Relaxed surfaces of Ni4AlGe3 (Cm)

Miller indices refer to the conventional cell with roughly a = 11.6 Å, b = 3.9 Å, c = 4.9 Å, beta = 102.0°. A slab's termination, or an adsorbate's site, needn't be the most stable one. Unless it was free, the lattice is the bulk crystal's, which may come from another functional.

A (100) slab (3 Al, 9 Ge and 12 Ni atoms), relaxed in r2SCAN with the first 10 atoms held:
24
Lattice="3.8471 0 0 0 4.8393 0 0 0 29.5799" pbc="T T F"
Ge 0 0.04 11.293
Ge 1.924 2.361 12.638
Ni 1.924 4.759 12.857
Ni 0 1.345 13.83
Ge 0 3.749 14.094
Al 1.924 1.154 15.311
Ni 0 0.012 16.204
Ni 0 2.428 16.187
Ge 1.924 3.672 16.942
Ge 0 1.154 18.286
Ge 0 3.509 7.104
Ni 0 1.1 7.472
Ni 1.924 2.562 8.261
Ge 1.924 0.129 8.393
Al 0 2.375 9.739
Ni 1.924 3.637 10.538
Ni 1.924 1.206 10.573
Ni 0 3.552 18.494
Ni 1.924 0.128 19.442
Ge 1.924 2.553 19.743
Al 0 4.764 20.988
Ni 1.924 1.22 21.75
Ni 1.924 3.615 21.865
Ge 0 2.365 22.391

A (010) slab (6 Al, 18 Ge and 24 Ni atoms), relaxed in r2SCAN:
48
Lattice="4.8393 0 0 -2.4136 11.2964 0 0 0 23.5978" pbc="T T F"
Ge 3.603 2.041 6.854
Ge 0.285 6.673 6.896
Ge -1.194 9.244 6.858
Al 2.124 4.56 6.991
Ni 1.219 9.022 7.04
Ni 0.003 11.277 7.044
Ni 1.192 2.226 7.136
Ni 2.404 11.281 7.074
Ni -1.195 5.672 8.665
Ge 0.113 3.567 8.84
Ge 2.373 7.78 8.804
Ge 1.238 0.705 8.931
Ni 1.226 5.689 8.883
Al 1.152 10.425 8.946
Ni 2.587 3.318 8.992
Ni -0.067 7.966 9.025
Ge 3.583 2.116 10.849
Ni 1.135 2.291 10.817
Al 2.415 4.863 10.785
Ge 0.007 6.356 10.785
Ni 0.009 0.013 10.874
Ni 2.428 0.023 10.867
Ni 1.364 9.003 10.887
Ge -1.073 9.191 10.868
Ni 2.57 3.355 12.71
Ge 0.133 3.543 12.73
Ni -1.197 5.662 12.723
Ni 1.222 5.672 12.731
Ge 2.376 7.764 12.749
Ge 1.214 0.707 12.813
Ni -0.072 7.94 12.781
Al 1.209 10.512 12.813
Ni 1.139 2.317 14.573
Ni 1.381 8.966 14.606
Ni 2.432 0.041 14.715
Al 2.359 4.777 14.652
Ge 0.031 6.353 14.667
Ge 3.58 2.131 14.794
Ge -1.094 9.215 14.757
Ni 0.012 0.024 14.933
Ni 3.611 5.633 16.524
Ni -0.014 7.874 16.461
Ni 2.425 3.373 16.557
Ni 1.209 5.629 16.554
Al 0.918 10.208 16.607
Ge 1.492 1.024 16.702
Ge 0.013 3.596 16.74
Ge 2.396 7.689 16.744

A (510) slab (6 Al, 18 Ge and 24 Ni atoms), relaxed in r2SCAN with the first 16 atoms held:
48
Lattice="4.8393 0 0 -1.2068 11.1537 0 0 0 24.2626" pbc="T T F"
Ge 3.672 7.765 10.886
Ni 1.345 1.213 11.125
Ge 1.154 10.104 11.072
Ni 0.012 5.732 11.224
Ni 2.428 5.724 11.21
Ni 3.552 10.215 11.26
Ge 3.749 1.346 11.353
Al 1.154 3.621 11.428
Ge 3.672 4.447 12.835
Ge 1.154 6.787 13.02
Ni 0.138 9.049 13.074
Ni 0.012 2.415 13.172
Ni 2.428 2.407 13.158
Ni 3.552 6.898 13.209
Ge 2.542 9.183 13.301
Al 1.154 0.304 13.376
Ge 0.222 3.355 7.099
Ge 2.284 5.736 7.178
Ni 1.249 1.3 7.414
Ni 3.629 1.351 7.444
Ni -0.137 5.677 7.396
Ni 1.278 7.916 7.381
Ge 3.73 7.978 7.392
Al 1.259 10.387 7.555
Ge -1.167 11.11 8.837
Ge 2.359 2.345 9.133
Ni 1.343 4.57 9.197
Ni 0.005 9.09 9.261
Ni 2.432 9.06 9.266
Ni -0.08 2.448 9.442
Ge 3.741 4.694 9.384
Al 1.163 6.978 9.541
Ge 3.655 1.127 14.775
Ni 0.146 5.655 14.884
Ge 1.178 3.411 15.012
Ni 3.555 3.567 15.111
Ni 1.215 10.218 15.08
Ni 3.637 10.205 15.146
Ge 2.556 5.838 15.301
Al -0.078 8.108 15.314
Ge 1.176 0.206 16.908
Ni 0.173 2.408 16.936
Ni 1.177 6.883 16.893
Ge 2.328 8.93 16.852
Ni 3.575 0.229 16.965
Ni 3.627 6.982 17.014
Al -0.278 4.762 17.129
Ge 2.635 2.506 17.298

A (31-2) slab (6 Al, 18 Ge and 24 Ni atoms), relaxed in r2SCAN with the first 16 atoms held:
48
Lattice="6.9855 0 0 2.3504 7.8189 0 0 0 24.0846" pbc="T T F"
Ge 0.734 1.556 10.84
Ge 8.337 6.407 10.911
Ni 3.464 2.367 11.014
Ni 5.933 3.16 11.07
Ni 3.63 7.077 11.068
Ni 1.406 3.922 11.174
Al 4.032 4.715 11.319
Ge 5.909 7.72 11.266
Ge 4.927 1.746 12.836
Ge 6.66 4.714 12.766
Ni 2.404 5.525 12.939
Ni 7.206 2.415 12.993
Ni 4.873 6.318 12.996
Ni 7.332 7.08 13.1
Al 0.622 0.054 13.244
Ge 2.499 3.059 13.191
Ge 5.306 3.384 6.842
Ge 3.656 0.151 7.092
Ni 5.848 1.151 7.136
Ge 1.236 1.374 7.34
Ni 7.733 3.758 7.329
Ni 3.242 4.65 7.325
Al 8.341 6.209 7.397
Ni 5.908 5.549 7.481
Ge 4.084 6.28 8.776
Ni 6.983 0.029 9.039
Ge 2.404 3.201 8.972
Ni 4.659 3.955 9.164
Ni 6.905 7.068 9.206
Ni 2.471 0.743 9.319
Al 5.062 1.604 9.303
Ge 6.915 4.597 9.407
Ge 3.284 0.059 14.737
Ge 3.879 4.874 14.705
Ni 5.974 0.884 14.787
Ni 6.148 5.569 14.925
Ni 1.454 1.659 14.974
Ni 3.902 2.391 14.964
Ge 8.392 6.278 15.143
Al 6.536 3.176 15.232
Ge 0.47 0.219 16.722
Ni 4.834 3.984 16.704
Ge 2.338 3.292 16.758
Ni 7.431 4.742 16.751
Ni 2.893 5.598 16.753
Ni 2.867 0.943 16.854
Ge 5.156 1.592 17.061
Al 5.248 6.339 17.061
